Relaxed structures from a DFT study of these cases:
- solid Ti(C8H16O2S)2 (C8H16O2S has SMILES CC(C)([O-])CSCC(C)(C)[O-]); molecular crystal, 2 formula units per primitive cell
- gaseous Ti(C8H16O2S)2 (C8H16O2S has SMILES CC(C)([O-])CSCC(C)(C)[O-]); 2 formula units per primitive cell

They can include metastable forms, forms that only their symmetry keeps from distorting, and reference structures, such as a clean host or a free molecule. Many lattices were held, and may come from another functional.

The crystal (Ti(C8H16O2S)2), relaxed in rev-vdW-DF2 with the lattice free:
{"group": "C2/c", "cell": {"a": 17.801, "b": 12.008, "c": 9.516, "beta": 95.79}, "sites": [["C", "8f", 0.0793, 0.1559, 0.924], ["C", "8f", 0.0939, 0.4724, 0.3846], ["C", "8f", 0.1119, 0.3524, 0.4301], ["C", "8f", 0.1151, 0.1046, 0.0622], ["C", "8f", 0.1283, 0.3438, 0.591], ["C", "8f", 0.1375, 0.0167, 0.5391], ["C", "8f", 0.1806, 0.3079, 0.3615], ["C", "8f", 0.1866, 0.1688, 0.1203], ["H", "8f", 0.0296, 0.1069, 0.8825], ["H", "8f", 0.0476, 0.4944, 0.9406], ["H", "8f", 0.0614, 0.2422, 0.941], ["H", "8f", 0.0766, 0.4749, 0.2703], ["H", "8f", 0.0769, 0.3647, 0.6407], ["H", "8f", 0.0876, 0.0656, 0.4986], ["H", "8f", 0.1202, 0.1554, 0.8444], ["H", "8f", 0.1435, 0.4733, 0.9087], ["H", "8f", 0.1453, 0.2586, 0.6228], ["H", "8f", 0.1614, 0.0534, 0.6401], ["H", "8f", 0.1732, 0.4024, 0.6305], ["H", "8f", 0.1796, 0.0215, 0.4617], ["H", "8f", 0.1903, 0.2205, 0.3928], ["H", "8f", 0.2136, 0.126, 0.2147], ["H", "8f", 0.2269, 0.1691, 0.0397], ["H", "8f", 0.2309, 0.3568, 0.3999], ["O", "8f", 0.0484, 0.2844, 0.3882], ["O", "8f", 0.0628, 0.1048, 0.1661], ["S", "8f", 0.1691, 0.3127, 0.1687], ["Ti", "4e", 0, 0.1987, 0.25]]}

A free molecule (16 C, 32 H, 4 O, 2 S and 1 Ti atoms), relaxed in rev-vdW-DF2:
55
pbc="F F F"
H -2.235 1.704 -1.609
H -3.72 1.03 -2.347
H -2.111 0.571 -2.981
H -3.107 -2.492 -1.05
H -2.662 -1.874 -2.664
H -4.269 -1.496 -1.981
H -1.233 -1.249 4.349
H -1.234 0.306 5.239
H 0.305 -0.403 4.669
H 0.916 1.666 3.338
H -0.563 2.46 3.955
H -0.252 2.366 2.191
H 2.958 2.77 0.737
H 1.592 3.871 0.411
H 3.004 3.859 -0.684
H 0.262 1.981 -2.548
H 1.349 3.401 -2.65
H -0.008 3.387 -1.483
H 3.531 -3.046 0.495
H 2.135 -4.156 0.473
H 3.301 -4.169 -0.881
H 0.167 -3.69 -1.055
H 1.274 -3.788 -2.457
H 0.239 -2.343 -2.217
H -3.296 -0.949 0.872
H -4.432 0.111 -0.015
H -2.827 1.374 3.502
H -2.907 -0.279 2.847
H 3.367 0.818 -0.724
H 3.386 1.843 -2.189
H 3.272 -2.205 -2.565
H 3.716 -1.233 -1.142
O -1.252 -0.639 -0.796
O -0.304 -0.333 2.083
O 0.864 1.365 -0.023
O 1.358 -1.637 0.138
S -2.694 1.364 1.109
S 2.043 -0.148 -2.48
C -2.678 0.808 -2.069
C -3.204 -1.637 -1.737
C -0.757 -0.259 4.422
C -0.155 1.832 3.148
C 2.352 3.229 -0.058
C 0.764 2.768 -1.964
C 2.783 -3.525 -0.154
C 0.839 -3.11 -1.706
C -3.368 -0.074 0.209
C -2.38 0.684 2.769
C 2.743 1.242 -1.526
C 2.867 -1.594 -1.742
C -2.61 -0.376 -1.099
C -0.883 0.486 3.089
C 1.664 2.143 -0.894
C 1.939 -2.46 -0.863
Ti 0.147 -0.275 0.31

A free molecule (16 C, 32 H, 4 O, 2 S and 1 Ti atoms), relaxed in rev-vdW-DF2:
55
pbc="F F F"
H 2.578 1.671 1.514
H 2.285 2.758 2.906
H 1.673 3.191 1.281
H -0.673 3.424 2.189
H -0.142 2.98 3.836
H -1.45 2.057 3.033
H -1.395 -3.678 2.475
H -0.044 -4.838 2.282
H -1.057 -4.396 0.877
H 0.93 -3.578 -0.487
H 1.986 -4.131 0.848
H 2.095 -2.446 0.242
H 1.763 -1.725 -3.491
H 3.187 -1.455 -2.449
H 3.002 -0.52 -3.96
H 3.238 1.641 -2.514
H 3.348 0.638 -1.035
H 2.095 1.899 -1.159
H -3.977 -0.634 -2.426
H -4.672 -0.074 -0.882
H -4.791 0.959 -2.335
H -2.061 2.534 -0.193
H -3.524 1.742 0.445
H -3.655 2.853 -0.951
H -0.219 -0.071 3.362
H 1.094 0.818 4.19
H 1.693 -3.109 3.15
H 0.222 -2.19 3.543
H 0.025 0.008 -3.71
H 1.191 1.313 -4.076
H -2.661 2.117 -3.215
H -1.997 0.468 -3.382
O 0.011 1.158 1.026
O -0.455 -1.803 0.921
O 0.988 -0.533 -1.279
O -2.024 -0.091 -0.761
S 1.941 -0.8 2.606
S -0.404 1.961 -2.377
C 1.852 2.357 1.975
C -0.496 2.581 2.873
C -0.594 -4.015 1.799
C 1.409 -3.278 0.457
C 2.459 -0.962 -3.11
C 2.654 1.14 -1.726
C -4.147 0.249 -1.793
C -3.026 2.084 -0.474
C 0.745 0.44 3.216
C 0.994 -2.344 2.773
C 0.668 0.782 -3.265
C -2.083 1.33 -2.704
C 0.536 1.627 2.257
C 0.342 -2.848 1.466
C 1.692 0.11 -2.327
C -2.809 0.894 -1.414
Ti -0.339 -0.263 -0.05
